Relaxed structures from a DFT study of gaseous ZrCl3(OiPr); name: trichloro(isopropoxo)zirconium

They can include metastable forms and fragments. An ion may have rearranged or come apart. Learned potentials proposed many of the starting structures.

The neutral form of ZrCl3(OiPr) (3 C, 3 Cl, 7 H, 1 O and 1 Zr atoms, singlet), relaxed in ωB97X-D3(BJ):
15
pbc="F F F"
Zr 0.829 2.211 -0.841
Cl 2.931 2.974 -0.147
Cl 0.828 1.752 -3.137
Cl -0.839 3.771 -0.321
C 0.411 -1.739 -0.324
C 0.059 -0.616 0.641
C -1.422 -0.557 0.987
O 0.447 0.628 0.06
H 1.486 -1.728 -0.557
H 0.16 -2.715 0.118
H -0.153 -1.625 -1.264
H 0.651 -0.723 1.566
H -1.734 -1.485 1.49
H -2.024 -0.438 0.072
H -1.632 0.29 1.657

The cation of ZrCl3(OiPr) (3 C, 3 Cl, 7 H, 1 O and 1 Zr atoms, charge +1, doublet), relaxed in ωB97X-D3(BJ):
15
pbc="F F F"
Zr 0.812 2.206 -0.677
Cl 2.905 3.118 -0.722
Cl 0.105 1.449 -2.721
Cl -0.748 3.527 0.344
C 0.558 -1.791 -0.288
C 0.059 -0.584 0.761
C -1.43 -0.366 0.66
O 0.837 0.444 0.422
H 1.64 -1.926 -0.176
H -0.015 -2.663 0.055
H 0.27 -1.455 -1.293
H 0.431 -1.046 1.702
H -1.977 -1.283 0.92
H -1.721 -0.056 -0.357
H -1.725 0.426 1.369

The anion of ZrCl3(OiPr) (3 C, 3 Cl, 7 H, 1 O and 1 Zr atoms, charge -1, doublet), relaxed in ωB97X-D3(BJ):
15
pbc="F F F"
Zr 0.757 2.175 -0.675
Cl 2.865 3.217 0.003
Cl -0.228 1.287 -2.747
Cl -0.711 4.14 -0.525
C 0.452 -1.843 -0.304
C 0.19 -0.694 0.669
C -1.305 -0.404 0.811
O 0.872 0.449 0.235
H 1.534 -2.034 -0.381
H -0.048 -2.77 0.026
H 0.081 -1.57 -1.305
H 0.588 -0.978 1.666
H -1.849 -1.281 1.201
H -1.729 -0.135 -0.171
H -1.467 0.443 1.498
